Relaxed structures: amorphous SiO2/HfO2 with an oxide layer of 75% Ho and 25% B

Each slab has the added oxide between SiO2 below and HfO2 above. Learned potentials melted, quenched and relaxed it. DFT then relaxed only its middle, for up to 12 steps.

A slab (B2Hf24Ho6O108Si24), relaxed in r2SCAN:
164
Lattice="10.5 0 0 0 10.5 0 0 0 30" pbc="T T F"
O 2.996 5.014 5.497
O 5.246 6.572 5.838
O 5.366 3.873 5.898
Si 4.455 5.193 6.2
O 7.318 8.254 6.433
O 0.257 4.085 6.462
O 7.016 1.911 6.637
Si 1.819 4.564 6.565
O 10.146 8.079 6.787
Si 5.887 7.631 6.923
O 3.101 0.407 7.018
O 2.465 3.141 7.086
Si 5.922 2.995 7.158
O 1.563 6.036 7.228
O 4.772 8.794 7.175
Si 8.675 8.676 7.27
O 8.685 10.321 7.319
O 2.119 8.527 7.604
Si 8.118 1.306 7.671
Si 0.922 7.451 7.667
Si 3.167 1.871 7.766
O 9.255 2.443 7.782
Si 3.418 9.474 7.751
O 4.739 2.2 7.914
Si 10.026 3.853 7.915
O 4.248 5.209 7.858
O 6.521 4.073 8.249
O 9.201 5.213 8.315
O 6.17 6.789 8.296
O 8.483 7.932 8.696
Si 5.619 5.339 8.768
O 7.323 1.287 9.085
O 0.644 3.569 9.069
O 2.486 1.594 9.222
Si 9.276 6.598 9.214
O 0.328 7.123 9.161
O 3.622 9.763 9.354
Si 2.788 0.342 10.24
O 5.178 5.31 10.312
O 8.573 3.33 10.382
Si 8.065 1.729 10.489
O 9.403 0.806 10.632
Si 1.173 3.668 10.585
O 8.699 6.035 10.646
O 2.66 4.325 10.689
O 1.383 10.308 10.859
O 0.957 2.267 11.292
Si 9.032 4.572 11.306
Si 4.104 4.661 11.335
O 3.763 0.82 11.445
Si 0.259 0.814 11.535
O 0.187 4.632 11.515
O 7.09 1.638 11.723
O 4.793 3.255 11.806
Si 3.955 2.012 12.491
O 4.004 5.603 12.65
O 8.552 4.261 12.825
O 10.484 0.632 13.092
O 5.994 7.246 13.145
O 8.551 8.4 13.098
O 2.595 2.55 13.179
Ho 6.781 2.83 13.387
Si 5.089 6.034 13.796
Si 7.114 8.153 13.848
O 4.793 1.708 13.857
Ho 10.37 4.444 14.092
O 10.389 6.529 14.11
O 6.074 4.799 14.233
Si 9.438 7.77 14.371
O 6.48 9.497 14.465
O 7.733 1.403 14.708
O 7.918 7.19 15.01
Ho 9.994 0.764 15.148
Hf 2.959 2.009 15.063
O 4.48 6.514 15.196
O 0.872 2.7 15.261
O 9.931 8.949 15.34
Si 6.895 0.219 15.469
O 2.401 0.206 15.71
O 8.819 4.155 15.702
O 3.111 3.724 16.042
O 5.552 0.736 16.233
Ho 6.975 5.511 16.204
O 8.013 10.235 16.51
O 1.091 5.533 16.877
Ho 3.288 5.938 16.868
B 8.975 3.725 17.016
O 0.18 0.228 17.229
Hf 1.371 3.558 17.196
O 9.773 2.68 17.381
O 6.865 7.28 17.44
Hf 2.051 9.826 17.494
O 0.653 8.29 17.647
Hf 9.358 9.229 17.593
Si 5.285 1.11 17.807
O 5.264 2.725 17.924
O 5.308 5.592 17.887
O 1.895 1.852 18.004
O 8.297 4.49 17.952
O 3.15 7.872 18.125
B 5.894 6.841 18.238
O 3.896 0.35 18.277
O 3.039 4.317 18.596
O 6.413 0.475 18.73
Ho 0.195 6.413 18.761
O 8.948 7.794 18.985
Hf 0.226 1.488 19.138
O 9.2 0.06 19.224
O 0.397 4.092 19.198
O 5.571 7.484 19.413
Hf 5.307 3.984 19.522
O 1.492 10.292 19.484
O 6.9 2.777 20.111
Hf 8.496 4.097 20.085
O 6.868 5.341 20.088
Hf 3.538 7.499 20.05
Hf 7.616 0.701 20.235
Hf 3.091 0.777 20.19
O 1.78 6.322 20.165
Hf 2.175 4.244 20.34
Hf 7.546 7.402 20.304
O 1.598 2.199 20.568
O 9.351 2.241 20.604
O 4.207 2.527 20.605
O 4.179 5.553 20.661
O 9.348 5.871 20.677
O 7.256 9.301 20.721
O 3.938 9.392 20.715
O 2.993 0.593 22.315
O 8.244 0.593 22.305
O 2.994 4.071 22.314
O 8.245 4.07 22.306
O 3.007 7.581 22.31
O 8.258 7.581 22.301
O 0.274 0.583 22.511
O 5.522 0.583 22.51
O 0.274 4.076 22.512
O 5.523 4.076 22.51
O 0.285 7.58 22.502
O 5.533 7.581 22.498
Hf 4.406 2.33 22.801
Hf 9.658 2.329 22.794
Hf 4.418 5.829 22.792
Hf 9.67 5.828 22.788
Hf 4.417 9.331 22.794
Hf 9.67 9.33 22.786
Hf 1.748 0.581 23.902
Hf 7.001 0.582 23.893
Hf 1.749 4.076 23.901
Hf 7.001 4.076 23.894
Hf 1.756 7.578 23.895
Hf 7.007 7.579 23.886
O 0.6 2.329 24.324
O 3.044 2.332 24.283
O 5.853 2.331 24.323
O 8.294 2.331 24.274
O 0.611 5.832 24.319
O 3.052 5.829 24.265
O 5.862 5.834 24.314
O 8.302 5.828 24.256
O 0.61 9.326 24.317
O 3.052 9.332 24.266
O 5.863 9.328 24.316
O 8.303 9.333 24.255

A slab (B2Hf24Ho6O108Si24), relaxed in r2SCAN:
164
Lattice="10.5 0 0 0 10.5 0 0 0 29" pbc="T T F"
O 10.183 8.895 5.214
O 0.717 1.18 5.437
O 9.416 6.224 5.485
O 10.373 3.712 5.563
O 7.665 4.291 5.834
O 4.187 0.811 5.932
Si 0.645 10.102 5.909
O 5.076 3.48 5.977
Si 9.2 7.764 5.98
O 7.568 8.087 6.033
O 2.51 2.918 6.114
Si 9.216 4.729 6.139
O 2.205 9.547 6.065
Si 0.905 2.618 6.239
O 4.89 8.663 6.387
Si 3.995 2.358 6.506
O 5.842 6.102 6.544
Si 6.223 4.49 6.582
Si 3.746 9.859 6.605
Si 6.169 7.696 6.842
O 10.27 10.38 7.242
O 9.73 7.758 7.515
O 9.373 4.705 7.769
O 0.59 2.769 7.859
O 4.166 2.169 8.126
O 6.368 3.982 8.11
O 3.679 10.112 8.225
Si 9.988 9.17 8.256
O 6.127 0.39 8.407
O 6.428 7.874 8.466
Si 10.389 3.931 8.781
Si 4.596 0.791 8.888
O 0.977 9.071 8.876
O 8.571 9.499 8.933
Si 6.912 9.465 8.994
O 1.101 4.84 9.302
Si 6.327 4.247 9.713
O 2.617 7.14 9.755
O 9.634 3.187 9.998
Si 1.454 8.244 10.189
O 6.873 2.754 10.305
Si 1.65 5.929 10.313
O 5.099 4.939 10.411
O 7.729 4.968 10.4
O 4.528 0.888 10.476
O 6.502 9.522 10.541
O 0.441 7 10.692
Si 8.264 3.437 10.8
O 2.416 5.232 11.547
O 1.738 9.152 11.469
O 3.291 2.75 11.644
Si 4.092 1.391 11.934
O 6.95 7.356 11.921
Si 7.008 8.941 11.943
Ho 4.757 6.048 12.234
O 8.479 9.584 12.295
O 8.494 3.523 12.39
O 9.688 1.507 12.461
Si 2.446 3.852 12.459
O 3.866 7.937 12.478
O 1.02 3.173 12.573
O 3.325 0.175 12.652
Si 2.845 9.129 12.685
Ho 8.139 5.793 12.885
O 5.163 1.801 13.114
O 6.058 9.541 13.137
Si 9.074 0.275 13.237
Si 10.013 3.071 13.218
O 9.982 4.735 13.648
O 3.302 4.454 13.706
O 6.216 5.645 13.785
O 7.758 0.765 14.25
O 2.25 9.056 14.207
O 10.095 10.103 14.281
Si 6.566 10.152 14.53
Si 4.695 1.793 14.682
O 10.147 2.424 14.757
O 8.55 6.922 14.84
O 3.087 1.997 14.938
O 0.615 7.417 15.005
B 1.403 8.526 15.139
O 5.268 0.337 15.292
O 5.298 3.008 15.536
O 7.169 9.001 15.474
Ho 10.166 5.445 15.592
Ho 6.381 6.859 15.573
Ho 1.283 0.913 15.733
Hf 9.442 8.673 15.671
Hf 3.523 4.045 15.768
O 4.28 5.926 15.983
Ho 8.645 2.05 16.245
O 8.363 4.245 16.21
O 1.608 4.591 16.184
O 1.063 9.292 16.221
O 4.37 8.194 16.512
B 3.789 6.97 16.742
O 9.04 10.44 16.768
O 3.143 0.769 17.444
O 0.245 1.848 17.353
O 9.21 8.006 17.532
O 6.777 6.225 17.593
Hf 4.747 10.014 17.566
O 2.826 6.681 17.696
O 6.556 0.744 17.758
O 3.252 3.541 17.866
O 10.14 5.464 17.974
Hf 7.975 4.683 18.106
Hf 1.62 4.8 18.237
O 6.303 8.777 18.271
Hf 8.059 9.714 18.35
O 8.563 2.753 18.506
O 6.29 3.79 18.794
Hf 2.926 1.869 19.121
O 3.903 9.217 19.105
Hf 10.279 1.884 19.3
Hf 9.998 7.237 19.313
O 1.001 8.474 19.314
Hf 6.637 2.006 19.353
Hf 6.524 7.142 19.402
O 1.215 3.276 19.468
Hf 2.802 7.698 19.518
O 4.761 1.211 19.714
O 1.351 0.732 19.823
O 8.388 0.671 19.813
O 8.216 5.844 19.834
O 8.334 8.385 19.828
O 1.379 6.013 19.864
O 4.723 6.438 19.858
O 3.037 1.969 21.504
O 6.537 1.966 21.504
O 10.043 1.971 21.506
O 3.036 7.218 21.502
O 6.54 7.215 21.5
O 10.048 7.221 21.503
O 3.034 4.691 21.701
O 6.536 4.689 21.697
O 10.037 4.691 21.697
O 3.038 9.941 21.703
O 6.537 9.939 21.698
O 10.039 9.941 21.702
Hf 1.288 0.556 21.99
Hf 4.787 0.555 21.989
Hf 8.287 0.553 21.989
Hf 1.286 5.808 21.986
Hf 4.785 5.803 21.982
Hf 8.286 5.803 21.985
Hf 3.033 3.218 23.089
Hf 6.534 3.217 23.089
Hf 10.037 3.22 23.089
Hf 3.038 8.467 23.089
Hf 6.537 8.465 23.087
Hf 10.04 8.469 23.091
O 1.287 1.927 23.462
O 4.785 1.922 23.462
O 8.283 1.922 23.46
O 1.283 4.369 23.516
O 4.786 4.363 23.51
O 8.285 4.364 23.512
O 1.287 7.175 23.463
O 4.788 7.17 23.456
O 8.288 7.172 23.456
O 1.289 9.617 23.519
O 4.789 9.612 23.514
O 8.286 9.613 23.515

A slab (B2Hf24Ho6O108Si24), relaxed in r2SCAN:
164
Lattice="10.5 0 0 0 10.5 0 0 0 29" pbc="T T F"
O 1.71 0.561 5.304
O 2.025 3.406 5.432
O 8.828 3.955 5.743
O 2.77 6.049 5.694
O 9.518 6.581 5.684
O 4.935 7.755 5.807
O 2.35 8.626 5.812
O 10.242 9.147 5.778
Si 1.447 2 6.025
O 10.325 1.927 6.148
Si 1.227 9.735 6.147
O 7.623 1.511 6.253
Si 3.375 7.465 6.262
Si 2.111 4.739 6.408
O 7.717 8.217 6.359
Si 8.882 2.516 6.52
Si 9.522 5.212 6.527
Si 9.323 7.994 6.466
Si 6.15 8.318 6.778
O 0.576 4.932 6.906
O 5.924 9.937 6.871
Si 6.875 0.625 7.419
O 2.175 1.933 7.482
O 3.033 4.495 7.703
O 1.116 10.161 7.737
O 8.635 5.38 7.894
O 3.365 7.484 7.888
O 9.944 7.774 7.972
O 8.842 2.826 8.118
O 5.944 7.46 8.158
O 8.086 10.448 8.264
O 5.98 1.523 8.411
Si 1.67 0.915 8.635
Si 8.258 4.146 8.869
Si 4.543 7.228 8.977
O 6.67 3.954 9.092
Si 3.377 4.439 9.271
O 2.933 0.175 9.404
Si 5.782 2.691 9.485
O 4.256 3.104 9.549
O 4.268 5.762 9.592
Si 9.845 7.83 9.552
O 0.899 1.745 9.8
Si 8.317 10.169 9.872
O 4.335 8.435 10.042
O 9.727 9.393 10.006
O 0.699 7.208 10.124
O 2.075 4.117 10.166
O 8.537 7.085 10.173
O 8.995 4.326 10.273
O 7.165 9.214 10.556
Si 3.483 9.706 10.586
O 8.427 1.01 10.757
Si 1.516 2.786 10.943
O 6.208 2.277 10.999
Si 7.476 7.752 11.222
O 2.134 9.051 11.389
O 6.219 6.779 11.495
Si 1.429 7.561 11.524
O 4.139 0 11.8
Si 9.394 4.087 11.806
Si 7.521 1.742 11.882
O 2.538 2.075 11.948
O 0.334 3.373 11.898
O 2.371 6.392 11.935
O 4.698 4.649 12.296
O 8.352 3.02 12.442
O 9.489 5.483 12.608
Si 5.625 5.894 12.748
O 0.3 7.819 12.692
O 8.211 7.871 12.67
Ho 4.661 2.288 12.763
O 6.802 0.943 13.037
Si 9.464 6.995 13.196
Ho 2.398 10.47 13.284
Ho 2.961 5.302 13.618
O 6.804 5.247 13.673
O 4.653 6.807 13.742
O 3.597 3.431 14.339
O 4.024 0.843 14.36
O 1.311 1.378 14.624
O 6.268 3.067 14.583
B 6.313 4.412 14.703
O 9.628 7.024 14.789
O 2.251 8.817 14.846
O 8.937 0.816 15.338
Ho 6.749 1.034 15.252
O 2.299 6.23 15.526
Ho 4.135 7.959 15.542
Hf 2.954 2.119 15.589
Hf 10.257 2.224 15.648
Hf 0.804 7.589 15.662
O 5.763 5.071 15.779
O 5.902 9.478 15.856
O 9.295 3.93 16.07
O 1.654 3.568 16.301
O 0.176 8.716 17.114
O 3.895 1.55 17.228
B 5.894 9.276 17.211
O 7.438 1.337 17.375
O 0.193 1.357 17.351
O 3.9 6.582 17.402
O 0.437 6.144 17.45
O 7.56 6.488 17.483
Hf 2.315 5.047 17.566
Ho 9.09 10.311 17.593
Hf 9.018 5.007 17.687
Hf 5.704 5.393 17.699
O 4.686 8.947 17.768
O 7.043 9.211 17.966
O 4.205 4.14 18.187
O 7.089 4.096 18.289
O 9.439 3.539 18.942
O 1.905 3.601 18.93
Hf 3.791 2.285 19.017
Hf 0.449 7.705 18.996
Hf 0.49 2.232 19.147
Hf 7.503 2.292 19.053
Hf 7.648 7.642 19.145
Hf 3.709 7.757 19.13
O 2.094 8.808 19.078
O 9.27 8.827 19.253
O 2.225 6.283 19.456
O 9.204 6.292 19.53
O 5.706 6.658 19.485
O 2.195 1.141 19.617
O 9.148 1.052 19.55
O 5.65 1.534 19.576
O 0.423 2.315 21.216
O 3.929 2.311 21.221
O 7.429 2.318 21.227
O 0.428 7.561 21.212
O 3.938 7.559 21.217
O 7.444 7.566 21.221
O 0.433 5.032 21.413
O 3.934 5.032 21.417
O 7.433 5.039 21.424
O 0.431 10.287 21.406
O 3.936 10.284 21.409
O 7.434 10.288 21.416
Hf 2.182 0.899 21.695
Hf 5.684 0.902 21.707
Hf 9.182 0.906 21.701
Hf 2.183 6.145 21.699
Hf 5.684 6.15 21.706
Hf 9.187 6.154 21.703
Hf 0.43 3.562 22.805
Hf 3.93 3.561 22.809
Hf 7.431 3.568 22.813
Hf 0.434 8.815 22.795
Hf 3.936 8.813 22.799
Hf 7.439 8.816 22.805
O 2.175 2.265 23.17
O 5.677 2.268 23.183
O 9.182 2.273 23.179
O 2.181 4.709 23.233
O 5.678 4.711 23.237
O 9.184 4.716 23.234
O 2.184 7.518 23.165
O 5.689 7.519 23.176
O 9.194 7.522 23.178
O 2.185 9.959 23.22
O 5.684 9.959 23.229
O 9.187 9.966 23.227

A slab (B2Hf24Ho6O108Si24), relaxed in r2SCAN:
164
Lattice="10.5 0 0 0 10.5 0 0 0 29" pbc="T T F"
O 8.546 9.016 5.135
O 9.991 1.163 5.332
O 8.214 6.169 5.365
O 1.482 3.083 5.76
O 9.409 3.753 5.778
Si 7.879 7.685 5.899
Si 9.007 10.452 5.887
O 6.736 4.058 5.961
O 2.165 5.665 6.044
O 7.59 0.715 6.103
Si 10.462 2.546 6.121
O 6.249 7.796 6.054
Si 8.198 4.75 6.208
O 3.49 7.952 6.347
O 4.088 3.887 6.381
Si 2.477 4.132 6.529
O 5.176 10.099 6.57
Si 4.969 8.501 6.792
Si 2.273 7.023 6.942
Si 5.566 3.624 7.009
O 0.841 7.789 6.991
Si 6.334 0.602 7.122
O 9.816 9.944 7.212
O 5.664 2.043 7.322
O 8.616 7.689 7.336
O 10.492 2.224 7.704
Si 10.016 8.405 7.713
O 8.33 4.993 7.824
O 2.137 4.033 8.113
O 5.89 4.426 8.408
O 4.992 8.235 8.381
O 6.987 0.029 8.487
O 2.608 6.528 8.467
O 1.197 0.054 8.977
Si 0.168 1.29 9.018
Si 7.31 4.896 9.089
Si 3.749 7.491 9.263
O 0.052 8.322 9.264
Si 1.548 3.823 9.619
O 9.236 0.874 9.654
O 2.84 8.741 9.711
O 7.463 6.356 9.786
Si 7.853 0.041 9.863
O 0.991 2.339 9.914
Si 1.274 9.222 9.923
O 7.531 3.728 10.145
O 8.142 8.967 10.05
O 0.248 4.729 10.156
O 4.317 6.627 10.496
O 2.683 3.912 10.832
Si 7.673 7.63 10.785
O 7.137 0.607 11.19
O 6.276 7.917 11.531
O 1.246 9.42 11.493
Si 7.133 4.055 11.687
Si 10.251 4.552 11.712
Si 5.247 6.69 11.856
O 8.759 7.298 11.926
O 6.185 5.335 11.956
O 6.262 2.823 12.223
Si 2.291 3.117 12.203
O 8.695 4.298 12.198
O 2.352 1.523 12.333
O 0.58 3.307 12.347
Si 6.359 1.202 12.501
O 0.289 5.856 12.523
Ho 2.96 10.02 12.675
O 5.004 0.432 12.793
Si 9.686 6.848 13.143
O 4.454 7.032 13.18
O 2.685 3.617 13.672
O 7.412 1.32 13.805
O 10.324 8.143 13.9
O 1.163 10.398 14.111
Ho 0.727 1.924 14.161
O 8.906 6.162 14.383
B 7.877 2.401 14.475
O 2.535 8.411 14.551
Si 1.021 8.923 14.715
O 9.202 2.596 14.77
O 7.051 3.436 15.007
O 5.046 4.835 14.973
B 6.324 4.635 15.28
Ho 3.959 6.912 15.283
Ho 3.31 3.691 15.724
Ho 8.787 7.814 15.867
O 1.619 2.306 15.997
Ho 9.066 4.522 15.995
O 2.372 5.584 15.977
O 7.026 5.565 16.027
O 7.029 9.01 16.036
O 0.373 8.896 16.201
O 10.022 6.344 16.982
O 4.935 7.029 17.414
O 0.031 3.857 17.615
O 5.347 0.617 17.724
O 5.287 3.865 17.695
O 2.616 0.42 17.792
O 0.073 0.515 17.836
O 7.848 0.606 17.837
O 7.88 3.892 17.823
Hf 1.316 5.623 17.803
O 2.24 7.52 17.835
O 2.59 3.862 17.87
O 7.697 7.423 17.918
Hf 6.613 9.421 17.872
Hf 1.273 2.155 18.049
Hf 1.318 9.368 18.016
Hf 6.421 5.706 18.077
Hf 6.506 2.221 18.258
Hf 3.807 7.391 19.214
O 10.265 8.949 19.218
O 5.002 9.074 19.199
Hf 3.954 0.408 19.301
Hf 9.181 0.44 19.324
Hf 3.926 3.94 19.372
Hf 9.253 3.946 19.36
Hf 9.088 7.306 19.387
O 10.344 5.72 19.481
O 10.313 2.235 19.591
O 5.046 5.695 19.581
O 5.088 2.203 19.675
O 2.516 5.663 19.674
O 7.794 9.26 19.741
O 2.548 2.147 19.754
O 7.796 2.206 19.822
O 7.745 5.632 19.774
O 2.528 9.225 19.773
O 3.671 0.427 21.432
O 8.923 0.429 21.441
O 3.67 3.931 21.434
O 8.92 3.932 21.441
O 3.672 7.43 21.432
O 8.922 7.428 21.439
O 1.143 0.434 21.632
O 6.395 0.436 21.631
O 1.142 3.934 21.629
O 6.394 3.936 21.632
O 1.144 7.433 21.631
O 6.396 7.435 21.634
Hf 2.257 2.185 21.916
Hf 7.509 2.185 21.924
Hf 2.258 5.684 21.917
Hf 7.51 5.685 21.926
Hf 2.259 9.184 21.917
Hf 7.511 9.185 21.925
Hf 4.922 0.433 23.017
Hf 10.175 0.433 23.024
Hf 4.922 3.934 23.018
Hf 10.175 3.933 23.023
Hf 4.922 7.434 23.019
Hf 10.175 7.433 23.023
O 0.821 2.185 23.445
O 3.628 2.182 23.387
O 6.069 2.184 23.445
O 8.879 2.185 23.397
O 0.822 5.683 23.444
O 3.63 5.685 23.389
O 6.069 5.684 23.446
O 8.88 5.685 23.399
O 0.821 9.185 23.444
O 3.629 9.182 23.39
O 6.069 9.186 23.445
O 8.881 9.181 23.398

A slab (B2Hf24Ho6O108Si24), relaxed in r2SCAN:
164
Lattice="10.5 0 0 0 10.5 0 0 0 29" pbc="T T F"
O 1.194 2.421 5.307
O 9.444 0.815 5.666
O 3.773 2.955 5.732
O 1.853 4.984 5.69
O 1.628 7.661 5.785
O 5.391 8.342 5.941
Si 2.246 3.444 6.025
O 3.962 6.274 6.011
O 7.312 9.922 5.966
O 5.031 0.62 6.081
Si 0.433 1.247 6.129
O 1.341 10.381 6.086
O 9.752 8.802 6.255
Si 2.404 6.354 6.38
O 6.418 5.698 6.512
Si 0.856 8.887 6.523
Si 8.786 10.09 6.518
Si 4.861 2.137 6.639
Si 5.823 9.786 6.554
O 6.269 3.005 6.651
Si 5.295 6.881 6.654
Si 6.443 4.4 7.504
O 0.125 1.775 7.632
O 2.088 3.343 7.624
O 2.34 6.485 8.009
O 1.108 8.76 8.121
O 8.699 10.322 8.134
O 4.353 1.982 8.19
O 5.719 9.681 8.183
O 5.27 7.155 8.256
O 5.158 4.375 8.5
O 7.704 4.504 8.535
Si 0.986 2.712 8.612
Si 1.553 7.498 9.022
Si 5.941 8.342 9.112
Si 4.365 3.19 9.337
O 0.121 3.906 9.259
Si 8.957 3.981 9.556
O 7.516 8.507 9.622
Si 8.059 10.093 9.641
O 0.284 6.759 9.686
O 0.856 1.59 9.891
O 2.908 2.983 9.985
O 8.799 2.447 10.155
O 2.577 7.885 10.18
O 5.154 8.487 10.504
O 9.372 10.38 10.535
O 6.883 0.341 10.589
O 5.366 3.47 10.649
Si 9.938 1.392 10.723
O 9.077 5.076 10.737
Si 10.492 5.845 10.995
Si 3.618 8.668 11.154
O 3.185 10.202 11.16
O 6.442 6.032 11.257
O 1.231 4.871 11.388
O 3.828 5.456 11.449
Si 5.374 4.905 11.468
Ho 2.325 1.497 11.648
Si 6.428 0.694 12.168
O 0.063 1.456 12.207
O 10.168 6.811 12.226
Ho 6.986 7.915 12.195
Si 2.574 4.879 12.292
O 5.025 1.578 12.372
O 3.792 8.025 12.592
O 3.121 3.32 12.687
O 7.574 1.632 12.868
O 5.555 4.281 13.027
O 6.207 9.807 12.98
O 8.9 8.875 13.115
Si 4.647 2.925 13.225
Si 10.072 7.818 13.475
O 2.179 5.505 13.69
O 0.828 8.794 13.754
Ho 10.251 0.246 13.994
O 1.935 0.817 14.194
O 6.762 7.334 14.18
B 7.391 1.962 14.264
Ho 2.952 8.571 14.442
O 7.532 3.215 14.716
O 4.56 2.646 14.769
O 9.92 6.831 14.798
O 7.073 0.854 15.026
Ho 6.878 5.301 14.993
O 4.212 10.413 15.086
O 0.34 3.525 15.245
Hf 6.234 9.293 15.192
Hf 1.272 5.313 15.504
Si 2.823 0.619 15.576
O 2.343 7.031 15.748
O 4.76 7.976 15.75
O 9.736 1.434 15.756
O 8.2 9.058 15.959
B 10.443 2.574 16.124
O 5.21 5.114 16.317
O 2.041 9.901 16.391
Hf 4.364 3.29 16.604
O 2.821 1.845 16.676
O 2.739 4.624 16.738
Hf 9.284 7.514 16.656
O 7.687 6.212 16.891
Hf 3.918 6.639 16.962
Ho 7.892 0.923 17.082
O 0.182 5.915 17.131
O 6.202 9.976 17.208
O 6.171 2.561 17.372
O 0.222 2.708 17.475
O 10.387 8.825 17.722
O 2.455 7.178 18.32
Hf 1.877 9.386 18.349
O 5.378 7.254 18.371
Hf 1.805 2.621 18.61
O 3.879 3.057 18.699
O 8.789 0.09 18.848
Hf 7.101 6.336 18.814
O 3.754 9.634 18.76
O 9.143 6.954 18.895
Hf 0.772 6.26 18.997
Hf 5.627 9.455 18.993
Hf 5.717 2.735 19.295
O 1.572 0.797 19.385
O 1.389 4.415 19.599
O 6.699 4.495 19.616
Hf 9.347 9.003 19.642
O 6.309 0.875 19.668
O 7.219 8.216 19.747
O 0.894 8.176 19.84
O 0.046 2.705 21.36
O 5.296 2.704 21.362
O 0.045 6.207 21.359
O 5.295 6.207 21.361
O 0.045 9.707 21.359
O 5.295 9.705 21.359
O 2.574 2.698 21.557
O 7.824 2.7 21.557
O 2.574 6.197 21.556
O 7.824 6.197 21.558
O 2.574 9.698 21.556
O 7.823 9.698 21.556
Hf 1.46 0.948 21.845
Hf 6.71 0.948 21.844
Hf 1.461 4.448 21.844
Hf 6.711 4.45 21.846
Hf 1.461 7.949 21.843
Hf 6.711 7.948 21.845
Hf 4.046 2.697 22.946
Hf 9.297 2.699 22.946
Hf 4.046 6.198 22.945
Hf 9.297 6.198 22.944
Hf 4.047 9.697 22.944
Hf 9.297 9.698 22.945
O 5.342 0.95 23.317
O 0.092 0.953 23.318
O 0.092 4.454 23.315
O 5.341 4.452 23.317
O 0.092 7.953 23.315
O 5.342 7.953 23.318
O 2.902 0.947 23.37
O 8.152 0.948 23.369
O 2.901 4.447 23.371
O 8.152 4.448 23.373
O 2.901 7.947 23.369
O 8.152 7.948 23.37

A slab (B2Hf24Ho6O108Si24), relaxed in r2SCAN:
164
Lattice="10.5 0 0 0 10.5 0 0 0 29" pbc="T T F"
O 4.05 3.231 5.258
O 6.595 4.036 5.33
O 1.349 4.02 5.51
O 7.47 6.649 5.521
O 6.12 1.372 5.667
O 3.249 5.728 5.74
O 5.039 7.69 5.676
Si 5.555 2.891 5.842
O 9.084 4.483 5.929
O 6.96 9.418 5.877
Si 2.902 4.169 5.99
Si 7.578 5.099 6.094
Si 6.583 7.89 6.157
O 8.576 0.774 6.349
Si 0.034 3.964 6.494
Si 3.808 7.034 6.504
Si 7.029 0.372 6.603
O 2.605 8.134 6.614
O 0.534 10.145 6.846
O 0.008 2.388 6.882
Si 9.966 0.881 7.159
O 5.448 2.96 7.449
Si 1.488 8.949 7.5
O 2.979 3.756 7.581
O 6.995 5.216 7.63
O 0.316 5.029 7.686
O 6.71 7.757 7.781
O 4.504 6.445 7.878
O 0.514 7.755 8.056
O 6.599 0.377 8.228
Si 6.077 6.374 8.348
Si 4.164 3.02 8.405
O 2.411 9.719 8.586
O 9.461 0.794 8.688
Si 0.559 6.25 8.697
O 3.743 1.508 8.814
Si 7.866 1.123 9.168
O 2.08 5.97 9.245
O 7.766 2.709 9.288
Si 3.245 0.162 9.573
O 4.308 4.097 9.604
O 9.915 6.197 9.831
O 6.24 6.147 9.951
Ho 8.672 4.46 10.177
Si 3.036 5.014 10.152
O 4.424 9.715 10.183
O 7.704 0.422 10.635
O 2.333 0.543 10.837
O 2.131 3.892 10.841
O 3.819 6.09 11.089
O 10.273 0.36 11.227
Si 5.371 6.4 11.348
O 10.104 3.7 11.422
Si 4.53 9.191 11.712
Si 8.775 0.272 11.822
O 5.617 7.959 11.765
Si 1.186 0.655 11.947
Si 1.069 3.577 12.038
O 7.992 5.517 11.999
O 3.213 8.484 12.32
O 1.258 2.081 12.623
O 5.769 5.397 12.591
Ho 9.323 7.221 12.601
O 8.608 9.373 12.609
O 4.765 10.472 12.629
B 7.037 4.857 12.713
O 0.966 7.4 12.845
O 8.664 1.393 13.036
O 1.323 10.072 13.161
O 1.562 4.494 13.256
Si 1.964 8.607 13.32
O 7.253 3.701 13.407
Si 4.829 0.837 13.998
O 6.43 1.161 13.982
Si 7.621 2.264 14.034
O 9.802 5.674 14.046
O 3.853 2.049 14.209
Hf 1.414 6.001 14.427
O 9.066 7.997 14.72
Ho 8.634 10.104 14.774
O 2.237 8.163 14.863
O 3.257 5.471 15.211
O 4.652 10.248 15.259
O 8.331 2.059 15.459
Hf 8.979 6.34 15.724
O 7.009 6.107 15.793
O 6.818 9.388 15.837
Ho 3.914 3.438 15.896
Ho 4.874 6.735 15.916
O 10.477 10.36 15.982
O 5.919 2.844 16.062
B 5.738 10.186 16.101
O 0.563 5.916 16.254
Ho 1.933 9.284 17.042
O 5.769 0.296 17.34
Si 9.989 0.615 17.337
O 5.119 5.032 17.299
Hf 7.243 2.413 17.369
O 3.364 7.506 17.424
O 8.367 0.443 17.464
O 8.216 4.242 17.485
O 8.533 7.404 17.568
O 2.917 0.697 17.736
O 10.479 2.125 17.677
O 2.759 4.093 17.768
O 5.929 7.642 17.752
Hf 1.85 5.95 17.904
Hf 6.965 5.828 18.06
Hf 7.2 9.247 18.102
O 0.892 7.807 18.208
O 0.34 10.267 18.464
O 5.489 2.535 18.707
O 0.264 5.525 19.007
Hf 4.478 0.676 19.09
Hf 4.319 4.204 19.142
Hf 1.409 1.321 19.197
Hf 9.597 3.8 19.232
Hf 9.737 7.413 19.243
Hf 4.446 7.715 19.254
O 5.696 9.475 19.445
O 8.11 2.546 19.529
O 5.61 5.84 19.571
O 3.062 6.011 19.622
O 8.445 9.046 19.595
O 3.141 9.417 19.614
O 3.18 2.27 19.744
O 8.347 5.841 19.652
O 0.545 2.744 20.03
O 4.304 0.66 21.321
O 9.553 0.661 21.314
O 4.301 4.156 21.322
O 9.551 4.158 21.317
O 4.299 7.655 21.315
O 9.549 7.656 21.31
O 1.774 0.659 21.515
O 7.021 0.656 21.512
O 1.771 4.157 21.516
O 7.02 4.155 21.514
O 1.768 7.657 21.505
O 7.019 7.656 21.504
Hf 2.888 2.409 21.806
Hf 8.137 2.406 21.799
Hf 2.885 5.909 21.799
Hf 8.135 5.907 21.793
Hf 2.885 9.406 21.797
Hf 8.135 9.406 21.791
Hf 0.298 0.656 22.902
Hf 5.55 0.654 22.906
Hf 0.296 4.157 22.905
Hf 5.549 4.155 22.907
Hf 0.296 7.657 22.897
Hf 5.548 7.654 22.899
O 1.442 2.408 23.329
O 4.251 2.409 23.285
O 6.694 2.404 23.326
O 9.499 2.409 23.276
O 1.441 5.91 23.323
O 4.249 5.91 23.277
O 6.693 5.907 23.321
O 9.498 5.912 23.273
O 1.443 9.404 23.322
O 4.251 9.405 23.272
O 6.694 9.402 23.322
O 9.5 9.408 23.267
